Relaxed structures from a DFT study of an N vacancy near the interface of SiO2 on Si3N4

They can include metastable forms and reference structures, such as a clean host or a free molecule. Learned potentials proposed many of the starting structures, and made any amorphous part.

A periodic cell (H11N80O75Si97, charge +3), relaxed in r2SCAN:
263
Lattice="11.3 0 0 0 11.3 0 0.0291 0.0511 25.4063" pbc="T T T"
O 8.398 8.82 0.004
O 6.319 10.204 0.12
Si 3.203 9.801 0.247
N 1.786 6.54 0.27
Si 6.84 8.666 0.255
O 10.422 10.635 0.317
O 9.039 5.873 0.368
N 10.715 7.924 0.415
Si 9.6 2.282 0.725
O 4.926 6.004 0.81
N 4.158 8.448 0.836
N 1.644 9.383 0.802
N 3.75 11.236 1.021
Si 1.206 2.018 1.095
Si 6.088 4.907 1.053
N 8.255 3.126 1.237
Si 5.489 10.996 1.213
O 11.033 3.087 1.261
Si 3.464 3.923 1.309
Si 9.983 6.696 1.382
N 6.231 1.133 1.562
O 2.596 2.577 1.612
N 5.069 3.618 1.705
N 9.252 0.929 1.871
Si 1.542 6.187 1.863
N 6.583 8.035 1.873
Si 10.593 11.138 1.86
N 11.218 5.608 2.019
Si 7.73 1.642 2.062
N 0.665 0.896 2.219
N 2.659 5.009 2.365
N 7.096 5.352 2.402
Si 5.003 8.53 2.41
Si 1.322 9.319 2.5
Si 5.482 2.253 2.663
Si 10.964 4.082 2.687
Si 7.991 3.953 2.75
N 5.201 10.188 2.751
Si 3.743 11.127 2.811
N 9.139 7.202 2.865
N 1.529 7.636 2.888
H 10.3 9.06 2.885
N 10.984 9.813 2.853
Si 7.372 6.982 2.962
N 7.04 2.613 3.395
N 9.541 3.802 3.53
N 2.419 10.25 3.494
N 4.238 1.405 3.552
N 0.891 3.387 3.67
H 3.619 7.117 3.667
N 4.403 7.725 3.846
H 9.728 1.444 3.91
Si 0.75 1.638 3.887
Si 2.286 4.377 3.908
Si 1.275 6.985 4.408
N 10.508 1.213 4.508
Si 9.693 6.84 4.482
N 6.818 7.312 4.638
N 2.448 5.896 4.78
N 11.203 6.43 4.936
N 1.998 1.131 4.974
N 8.572 5.534 4.988
H 5.697 10.926 5.008
Si 3.513 1.961 5.056
H 7.483 2.698 5.082
N 3.313 3.642 5.067
Si 2.093 10.674 5.175
Si 9.319 4.064 5.26
Si 5.268 7.384 5.306
N 0.513 10.252 5.709
Si 10.327 0.152 5.785
N 8.199 2.871 5.82
N 9.18 7.776 5.842
Si 7.836 6.723 5.9
Si 3.298 5.126 5.998
N 4.846 5.797 6.129
N 3.43 10.117 6.234
H 10.989 5.137 6.294
N 8.935 10.548 6.261
Si 4.987 11.161 6.262
N 4.405 1.502 6.471
N 10.411 4.32 6.535
N 5.36 8.394 6.849
Si 9.377 8.973 6.957
N 10.793 0.74 7.283
Si 7.721 2.944 7.392
N 2.3 5.185 7.4
N 7.133 6.368 7.424
Si 0.439 10.537 7.394
Si 5.808 5.235 7.455
N 6.197 11.176 7.546
N 6.131 3.462 7.621
Si 3.918 9.039 7.589
Si 7.853 10.678 7.65
Si 4.754 2.342 7.978
Si 6.626 7.963 8.043
N 7.97 8.969 7.971
N 10.803 9.227 7.98
Si 10.438 3.812 8.141
N 1.683 0.108 8.177
N 0.686 3.031 8.284
Si 0.541 1.359 8.438
N 9.038 2.813 8.421
Si 2.064 3.928 8.524
Si 2.083 6.449 8.541
N 3.323 7.582 8.47
N 3.391 3 8.786
N 5 5.403 8.931
N 4.033 10.209 8.916
N 8.499 0.143 9.024
N 0.57 6.943 9.082
Si 5.427 11.169 9.125
Si 0.15 8.572 9.398
N 5.029 1.468 9.478
Si 2.512 10.799 9.525
Si 9.338 1.522 9.559
H 5.387 4.792 9.644
N 10.336 4.77 9.566
Si 4.535 6.892 9.594
N 5.866 7.952 9.62
N 11.007 1.148 9.946
N 1.919 5.041 9.94
N 1.566 9.449 9.933
H 9.493 4.615 10.104
Si 3.611 2.139 10.332
Si 0.246 5.708 10.281
N 6.4 10.527 10.332
N 2.385 0.918 10.642
Si 7.88 11.299 10.647
N 8.402 1.678 10.967
N 10.809 8.581 10.985
Si 5.953 9.022 10.986
N 4.002 6.414 11.134
H 8.757 6.857 11.196
Si 3.063 4.958 11.326
Si 0.583 0.778 11.395
Si 1.103 9.103 11.548
N 3.747 3.376 11.598
N 11.17 6.125 11.909
Si 9.927 7.414 11.887
O 7.14 8.683 12.037
N 4.518 9.077 11.982
N 8.667 10.802 12.128
N 0.939 10.607 12.294
Si 3.79 7.575 12.409
N 2.038 7.883 12.375
Si 9.066 1.188 12.47
N 10.78 1.562 12.582
O 2.235 5.259 12.689
O 5.575 4.71 12.963
Si 1.194 6.484 12.971
Si 7.503 9.945 13.042
N 6.113 11.026 13.047
Si 4.534 3.472 13.251
N 9.624 8.054 13.433
Si 4.645 10.196 13.362
O 3.276 11.065 13.511
O 5.415 2.185 13.558
O 8.045 1.618 13.672
H 10.288 8.776 13.695
Si 1.716 10.693 13.82
N 4.608 6.986 13.851
Si 6.519 1.113 13.979
Si 5.979 5.906 14
O 7.404 6.739 13.981
Si 0.11 1.835 14.145
O 1.191 3.023 14.167
O 0.943 6.765 14.548
O 0.905 0.503 14.622
O 3.581 3.674 14.575
Si 8.383 7.913 14.614
O 1.548 9.327 14.632
N 7.625 9.468 14.691
N 4.889 9.51 14.933
O 10.242 2.135 15.188
Si 4.536 7.896 15.334
Si 2.233 3.24 15.415
O 6.17 5.087 15.389
O 6.391 0.525 15.492
Si 1.56 7.961 15.498
Si 6.313 10.185 15.68
O 3.073 7.635 15.949
O 9.062 7.759 16.062
O 2.406 1.83 16.24
O 1.524 4.335 16.423
O 5.686 7.368 16.368
Si 10.215 1.973 16.798
O 10.517 5.789 16.837
Si 6.34 5.917 16.777
O 0.771 8.223 16.865
O 8.711 1.56 17.14
O 0.056 0.937 17.259
Si 9.299 6.745 17.3
O 6.148 9.952 17.277
Si 1.662 0.872 17.384
Si 0.218 4.643 17.39
O 7.84 6.013 17.382
O 10.575 3.352 17.522
O 1.945 10.55 17.467
O 5.439 5.138 17.823
Si 1.186 9.234 18.087
O 4.641 2.79 18.432
Si 7.943 1.791 18.535
O 7.245 3.251 18.606
Si 5.803 10.773 18.645
O 6.807 0.704 18.717
O 2.219 1.56 18.744
O 9.667 7.459 18.722
O 11.065 9.683 18.726
O 4.343 0.155 18.787
Si 5.769 3.897 18.792
O 0.64 5.065 18.879
Si 3.78 1.631 19.169
O 2.076 8.371 19.16
Si 9.964 8.831 19.56
O 9.043 1.496 19.678
O 8.543 9.56 19.786
O 6.004 9.836 19.955
O 3.823 6.548 20.238
O 5.712 4.582 20.251
Si 0.711 4.98 20.486
Si 2.488 7.464 20.455
O 3.851 2.085 20.725
O 1.776 3.801 20.806
O 1.291 6.446 20.924
Si 7.349 9.852 20.858
Si 4.813 5.599 21.125
O 10.609 8.774 21.066
Si 8.931 1.012 21.213
O 10.582 4.598 21.232
O 7.643 11.339 21.486
O 10.216 0.114 21.615
Si 3.092 3.236 21.558
O 2.856 8.488 21.675
O 8.88 2.441 21.995
O 3.941 4.546 22.023
O 5.775 6.521 22.028
O 7.238 8.741 22.037
Si 10.821 10.009 22.118
Si 9.957 3.595 22.377
O 1.098 10.331 22.368
O 2.613 2.483 22.903
O 11.211 2.731 22.912
Si 6.783 7.435 22.883
Si 2.176 9.255 22.903
O 8.095 6.565 23.309
O 10.093 9.511 23.486
Si 1.299 3.017 23.626
O 9.278 4.34 23.668
O 1.377 4.687 23.722
O 1.253 8.199 23.741
O 3.666 6.614 23.972
O 3.231 9.849 24.013
Si 8.32 5.405 24.415
N 6.086 7.827 24.416
Si 2.515 5.567 24.493
H 9.856 1.907 24.765
O 1.203 2.025 24.932
O 6.889 4.857 25.015
Si 4.659 7.244 25.129
Si 9.916 9.3 25.057
O 3.294 4.317 25.176
Si 1.057 8.067 25.324

A periodic cell (H11N80O75Si97, charge -1), relaxed in r2SCAN:
263
Lattice="11.3 0 0 0 11.3 0 0.0291 0.0511 25.4063" pbc="T T T"
O 6.238 10.193 0.115
N 1.71 6.481 0.232
Si 6.803 8.673 0.24
O 8.875 5.974 0.324
Si 3.142 9.779 0.266
O 10.409 10.656 0.292
N 10.644 7.903 0.355
Si 9.52 2.279 0.649
O 10.985 2.961 0.841
O 4.925 5.983 0.783
N 4.109 8.418 0.81
N 1.582 9.337 0.766
Si 1.066 2.056 1.023
N 3.706 11.209 1.024
Si 6.04 4.843 1.06
Si 5.431 10.978 1.239
N 8.201 3.14 1.254
Si 9.93 6.657 1.349
Si 3.37 3.897 1.366
N 6.174 1.112 1.572
O 2.456 2.592 1.642
N 4.994 3.582 1.72
N 9.165 0.909 1.815
N 11.102 5.496 1.848
N 6.545 8.026 1.833
Si 1.424 6.157 1.859
Si 10.533 11.176 1.863
Si 7.682 1.645 2.057
N 0.572 0.949 2.194
N 2.62 5.046 2.369
N 7.034 5.325 2.399
Si 4.951 8.491 2.385
Si 1.216 9.209 2.482
Si 5.432 2.224 2.695
Si 7.95 3.929 2.783
N 9.074 7.153 2.85
N 1.384 7.551 2.84
N 10.904 9.811 2.803
N 5.127 10.143 2.765
Si 3.671 11.106 2.825
Si 7.33 6.963 2.928
H 10.196 9.098 2.937
Si 10.876 4.616 3.315
N 6.985 2.59 3.398
N 2.291 10.251 3.388
N 4.214 1.365 3.597
H 3.413 7.197 3.612
N 0.81 3.494 3.691
N 9.42 3.805 3.66
Si 0.637 1.779 3.801
N 4.333 7.599 3.753
Si 2.232 4.456 3.932
H 9.632 1.768 4.095
N 10.432 1.289 4.475
N 11.052 5.911 4.454
Si 9.62 6.72 4.476
Si 1.052 7.183 4.639
N 6.779 7.385 4.577
N 1.896 1.23 4.852
N 2.254 5.895 4.857
N 3.29 3.679 5.028
Si 1.876 10.795 4.979
Si 3.434 2.007 5.064
N 8.377 5.521 5.068
H 7.431 2.45 5.2
Si 5.21 7.229 5.186
Si 9.05 4.013 5.401
N 0.378 10.422 5.661
Si 10.322 0.277 5.792
N 9.237 7.73 5.842
N 8.116 2.678 5.932
Si 7.762 6.815 5.9
N 3.262 10.364 5.923
Si 3.208 5.152 6.016
N 4.825 5.729 6.096
H 10.865 5.021 6.31
N 8.973 10.614 6.287
H 5.676 10.825 6.267
N 4.195 1.677 6.62
N 10.202 4.309 6.606
N 5.13 8.331 6.633
Si 3.543 8.889 6.682
Si 4.406 11.301 6.804
Si 9.335 9.009 6.918
N 10.767 0.786 7.343
N 2.271 8.157 7.293
Si 5.825 5.247 7.449
N 7.012 6.543 7.4
Si 0.414 10.544 7.362
Si 7.54 2.469 7.525
N 2.408 5.261 7.542
N 6.135 3.522 7.614
N 7.735 9.124 7.805
Si 8.047 10.852 7.751
N 6.869 0.841 7.893
Si 6.361 8.106 7.922
N 10.801 9.203 7.974
N 1.689 0.138 8.112
Si 4.72 2.588 8.081
N 0.663 3.127 8.224
Si 10.331 3.791 8.196
Si 2.359 6.844 8.319
Si 0.6 1.448 8.379
N 9.003 2.702 8.491
N 4.289 10.831 8.53
Si 2.012 4.048 8.67
N 3.318 3.063 8.921
N 5.114 5.415 8.983
Si 5.722 0.332 9.173
N 0.868 6.933 9.216
N 8.926 11.144 9.196
Si 0.366 8.559 9.306
Si 2.683 10.92 9.377
N 10.322 4.866 9.55
N 5.561 8.083 9.507
Si 9.478 1.439 9.574
Si 4.332 6.788 9.598
N 5.16 1.815 9.675
H 5.629 4.888 9.681
N 1.841 9.491 9.889
N 11.172 1.243 9.963
H 9.425 4.928 10.011
N 1.758 4.706 10.271
Si 0.335 5.686 10.293
N 6.482 10.609 10.285
Si 3.644 2.242 10.426
N 2.506 0.924 10.642
Si 8.078 11.16 10.666
N 10.998 8.687 10.91
Si 5.875 9.099 10.86
N 8.501 1.557 10.978
H 8.881 7.075 11.022
N 4.006 6.325 11.231
Si 0.736 0.81 11.358
Si 2.971 4.91 11.465
Si 1.281 9.166 11.482
N 3.737 3.372 11.783
Si 10.054 7.546 11.773
N 11.186 6.207 11.912
O 7.075 8.705 11.927
N 4.506 9.117 11.974
N 8.737 10.72 12.22
N 1.043 10.641 12.288
Si 3.83 7.563 12.402
N 2.1 7.935 12.431
Si 9.144 1.127 12.481
N 10.848 1.54 12.595
O 2.232 5.323 12.87
O 5.679 4.683 13.014
Si 1.186 6.558 12.985
Si 7.48 9.897 12.998
N 6.136 11.028 13.053
Si 4.601 3.476 13.311
N 9.666 8.157 13.334
Si 4.656 10.216 13.349
H 10.206 8.996 13.524
O 3.329 11.132 13.565
O 8.118 1.586 13.685
O 5.487 2.199 13.674
Si 1.767 10.729 13.82
O 7.516 6.713 13.916
N 4.708 7.01 13.852
Si 6.589 1.096 13.985
Si 6.067 5.924 13.976
Si 0.167 1.848 14.133
O 1.26 3.029 14.188
Si 8.468 7.915 14.529
O 0.884 6.855 14.565
O 0.947 0.52 14.653
O 3.665 3.702 14.667
O 1.614 9.396 14.69
N 7.614 9.408 14.654
N 4.89 9.528 14.94
O 10.313 2.181 15.198
Si 4.563 7.904 15.317
Si 2.29 3.259 15.431
O 6.267 5.151 15.399
O 6.479 0.489 15.5
Si 1.579 8.003 15.49
Si 6.344 10.154 15.652
O 3.092 7.618 15.915
O 9.146 7.747 15.986
O 2.454 1.844 16.263
O 5.692 7.409 16.399
O 1.558 4.336 16.458
Si 10.265 1.993 16.795
O 10.537 5.777 16.826
Si 6.381 5.977 16.778
O 0.81 8.243 16.881
O 8.757 1.581 17.133
O 0.092 0.948 17.274
Si 9.348 6.779 17.26
O 6.207 9.939 17.266
Si 1.7 0.881 17.382
Si 0.245 4.654 17.405
O 7.873 6.092 17.402
O 1.981 10.562 17.492
O 10.612 3.355 17.558
O 5.486 5.166 17.809
Si 1.208 9.251 18.101
O 4.683 2.808 18.37
Si 7.983 1.806 18.525
O 7.28 3.266 18.595
Si 5.85 10.779 18.612
O 4.392 0.174 18.729
O 6.846 0.717 18.69
O 2.262 1.565 18.745
O 9.721 7.5 18.677
O 11.086 9.722 18.728
Si 5.801 3.917 18.767
O 0.617 5.11 18.896
Si 3.833 1.649 19.125
O 2.074 8.381 19.185
Si 9.988 8.852 19.552
O 9.068 1.507 19.675
O 8.552 9.557 19.769
O 6.028 9.862 19.939
O 5.727 4.597 20.224
O 3.797 6.525 20.195
Si 0.729 4.971 20.504
Si 2.486 7.459 20.475
O 3.936 2.114 20.668
O 1.831 3.803 20.709
O 1.292 6.441 20.945
Si 7.368 9.852 20.857
Si 4.804 5.603 21.098
O 10.618 8.767 21.053
Si 8.969 1.014 21.215
O 10.631 4.555 21.271
Si 3.115 3.228 21.509
O 7.673 11.342 21.47
O 10.249 0.099 21.565
O 2.875 8.471 21.686
O 8.92 2.435 21.994
O 3.964 4.53 21.987
O 5.728 6.578 21.964
O 7.238 8.736 22.018
Si 10.838 9.998 22.124
O 1.119 10.308 22.328
Si 9.998 3.573 22.449
O 2.615 2.412 22.783
Si 6.746 7.434 22.879
Si 2.17 9.226 22.924
O 11.229 2.684 22.978
O 8.017 6.492 23.236
O 10.084 9.532 23.466
Si 1.365 2.924 23.648
O 9.265 4.351 23.672
O 1.445 4.603 23.65
O 1.218 8.176 23.711
O 3.644 6.567 23.963
O 3.212 9.836 24.013
Si 8.241 5.381 24.41
N 6.047 7.825 24.39
Si 2.493 5.52 24.515
H 9.387 1.829 24.692
O 1.448 1.878 24.878
O 6.819 4.791 24.979
Si 4.626 7.216 25.126
Si 9.893 9.323 25.059
O 3.273 4.284 25.207
Si 1.006 8.019 25.311
O 8.37 8.936 25.316

A periodic cell (H11N80O75Si97, charge -3), relaxed in r2SCAN:
263
Lattice="11.3 0 0 0 11.3 0 0.0291 0.0511 25.4063" pbc="T T T"
O 6.221 10.179 0.047
Si 6.798 8.658 0.127
N 1.656 6.422 0.217
Si 3.119 9.771 0.226
O 8.848 5.972 0.303
O 10.378 10.631 0.31
N 10.614 7.878 0.353
O 4.915 5.921 0.639
N 4.095 8.387 0.637
Si 9.503 2.236 0.677
O 10.978 2.909 0.825
N 1.573 9.301 0.761
Si 1.05 1.995 1.034
Si 6.011 4.794 1.024
N 3.7 11.172 1.012
Si 5.423 10.925 1.217
N 8.196 3.109 1.28
Si 3.335 3.842 1.363
Si 9.878 6.641 1.374
N 6.173 1.052 1.585
O 2.443 2.523 1.642
N 4.967 3.53 1.686
N 6.561 7.983 1.68
N 9.146 0.875 1.833
N 11.033 5.46 1.875
Si 1.362 6.091 1.855
Si 10.513 11.141 1.897
Si 7.665 1.616 2.089
N 0.556 0.9 2.205
Si 4.94 8.383 2.191
N 2.549 4.966 2.354
N 6.987 5.299 2.359
Si 1.208 9.165 2.494
Si 5.399 2.17 2.696
N 5.106 10.014 2.695
Si 7.901 3.916 2.795
N 8.997 7.14 2.848
N 1.348 7.495 2.813
N 10.889 9.761 2.804
Si 3.681 11.028 2.843
Si 7.241 6.954 2.886
H 10.18 9.056 2.969
H 3.355 7.023 3.088
N 4.338 7.202 3.242
N 6.942 2.572 3.4
Si 10.817 4.614 3.378
N 2.284 10.194 3.38
N 4.22 1.289 3.6
N 0.745 3.462 3.712
N 9.34 3.84 3.718
Si 0.637 1.734 3.833
Si 2.2 4.379 3.948
H 9.648 1.858 4.219
N 10.414 1.252 4.472
N 10.966 5.939 4.483
Si 9.517 6.739 4.509
N 6.557 7.417 4.478
Si 1.036 7.158 4.66
N 1.911 1.186 4.846
N 2.202 5.827 4.849
Si 4.86 7.186 4.891
N 3.26 3.607 5.048
Si 1.944 10.744 5.011
Si 3.472 1.913 5.148
N 8.236 5.595 5.091
H 7.394 2.445 5.258
Si 8.935 4.094 5.447
N 0.406 10.421 5.667
Si 10.338 0.261 5.812
Si 7.544 6.949 5.83
N 9.088 7.813 5.799
N 3.351 10.292 5.849
N 8.087 2.703 5.968
Si 3.171 5.108 6.03
H 5.822 11.161 5.962
N 4.765 5.729 6.059
H 10.76 5.116 6.33
Si 3.768 8.64 6.319
N 8.987 10.629 6.342
N 10.111 4.395 6.632
N 4.223 1.543 6.666
Si 4.629 10.969 6.812
Si 9.334 9.016 6.964
N 5.236 9.118 7.097
N 2.458 8.103 7.182
N 10.791 0.8 7.345
Si 5.762 5.313 7.428
N 6.842 6.711 7.356
Si 0.464 10.559 7.365
Si 7.507 2.499 7.569
N 6.1 3.55 7.606
N 2.423 5.251 7.571
Si 8.105 10.881 7.832
N 6.901 0.855 7.981
Si 4.699 2.53 8.041
Si 6.372 8.309 8.024
N 7.879 9.149 7.983
N 10.86 9.203 7.966
N 1.696 0.169 8.148
N 0.645 3.164 8.207
Si 10.322 3.836 8.2
Si 2.452 6.89 8.274
Si 0.607 1.477 8.38
N 9 2.749 8.523
Si 2.02 4.046 8.681
N 4.304 10.974 8.677
N 3.305 3.027 8.924
N 5.115 5.426 9.003
N 0.957 6.972 9.221
Si 5.729 0.408 9.271
Si 0.432 8.585 9.301
N 8.991 11.213 9.268
Si 2.736 10.965 9.384
N 10.348 4.93 9.542
Si 9.497 1.52 9.628
H 5.616 4.825 9.646
Si 4.391 6.82 9.634
N 5.665 8.053 9.663
N 5.229 1.924 9.758
N 1.874 9.535 9.91
N 11.198 1.329 9.992
H 9.444 5.066 9.972
N 1.768 4.702 10.292
Si 0.382 5.731 10.27
Si 3.673 2.272 10.442
N 6.52 10.66 10.369
N 2.521 0.965 10.701
Si 8.114 11.215 10.713
N 11.026 8.716 10.906
Si 5.912 9.137 10.928
N 8.519 1.623 11.037
H 8.89 7.119 11.038
N 4.008 6.348 11.268
Si 0.786 0.864 11.359
Si 2.977 4.936 11.48
Si 1.298 9.209 11.485
N 3.743 3.405 11.821
Si 10.082 7.582 11.764
N 11.207 6.241 11.903
O 7.103 8.757 12.02
N 4.532 9.152 12.042
N 1.043 10.676 12.31
N 8.769 10.782 12.281
Si 3.839 7.595 12.42
Si 9.167 1.185 12.527
N 2.113 7.98 12.468
N 10.869 1.589 12.627
O 2.235 5.35 12.892
O 5.705 4.71 13.034
Si 1.196 6.59 12.982
Si 7.509 9.964 13.047
N 6.149 11.072 13.13
Si 4.613 3.511 13.325
N 9.7 8.184 13.342
Si 4.67 10.245 13.397
H 10.225 9.037 13.516
O 3.333 11.144 13.635
O 8.137 1.634 13.748
O 5.501 2.246 13.743
Si 1.761 10.749 13.834
O 7.534 6.746 13.929
N 4.724 7.033 13.885
Si 6.607 1.144 14.042
Si 6.085 5.958 13.981
Si 0.191 1.879 14.152
O 1.291 3.053 14.218
Si 8.495 7.945 14.525
O 0.886 6.865 14.574
O 0.958 0.548 14.686
O 3.688 3.74 14.707
O 1.576 9.428 14.727
N 7.66 9.447 14.7
N 4.918 9.552 14.99
O 10.35 2.229 15.234
Si 4.575 7.927 15.341
O 6.301 5.18 15.405
Si 2.317 3.275 15.454
Si 1.576 8.016 15.486
O 6.502 0.524 15.562
Si 6.379 10.181 15.673
O 3.093 7.656 15.924
O 9.161 7.729 15.987
O 2.477 1.852 16.287
O 5.677 7.416 16.45
O 1.567 4.33 16.501
Si 10.288 1.986 16.817
O 10.518 5.736 16.841
Si 6.379 5.987 16.79
O 0.814 8.221 16.895
O 8.78 1.554 17.143
O 0.106 0.926 17.283
Si 9.346 6.764 17.258
O 6.256 9.937 17.29
Si 1.714 0.863 17.376
Si 0.247 4.638 17.433
O 7.864 6.101 17.436
O 1.997 10.543 17.498
O 10.634 3.327 17.622
O 5.478 5.143 17.794
Si 1.222 9.23 18.104
O 4.683 2.773 18.351
Si 7.99 1.795 18.522
O 7.284 3.255 18.556
Si 5.866 10.769 18.622
O 4.399 0.147 18.729
O 6.843 0.722 18.722
Si 5.799 3.887 18.736
O 9.733 7.487 18.67
O 11.104 9.714 18.733
O 2.265 1.533 18.755
O 0.613 5.118 18.918
Si 3.837 1.621 19.122
O 2.074 8.356 19.197
Si 9.989 8.845 19.531
O 9.066 1.513 19.682
O 8.558 9.573 19.711
O 6.034 9.849 19.948
O 5.719 4.545 20.2
O 3.78 6.473 20.178
Si 0.731 4.947 20.523
Si 2.486 7.426 20.484
O 3.943 2.086 20.662
O 1.839 3.777 20.701
Si 7.394 9.824 20.833
O 1.292 6.416 20.971
O 10.579 8.741 21.042
Si 4.801 5.557 21.072
Si 8.975 0.996 21.215
O 10.636 4.516 21.283
O 10.262 0.082 21.53
Si 3.114 3.191 21.511
O 7.691 11.306 21.47
O 2.893 8.427 21.692
O 5.751 6.544 21.886
O 7.31 8.665 21.948
O 8.915 2.408 22.006
O 3.977 4.486 21.976
Si 10.845 9.98 22.096
O 1.131 10.264 22.236
Si 10.01 3.531 22.468
O 2.613 2.368 22.777
Si 6.779 7.377 22.814
Si 2.16 9.205 22.909
O 11.237 2.616 22.958
O 8.019 6.406 23.189
O 10.141 9.544 23.46
O 1.421 4.549 23.618
Si 1.363 2.869 23.655
O 9.298 4.313 23.691
O 1.215 8.166 23.715
O 3.588 6.502 23.889
O 3.164 9.893 23.968
N 6.035 7.801 24.274
Si 8.242 5.333 24.408
Si 2.451 5.473 24.506
H 9.351 1.797 24.715
O 1.44 1.822 24.878
O 6.83 4.713 24.95
Si 4.616 7.169 25.004
Si 9.892 9.307 25.048
O 8.35 8.926 25.141
O 3.213 4.225 25.199
Si 0.986 7.986 25.322
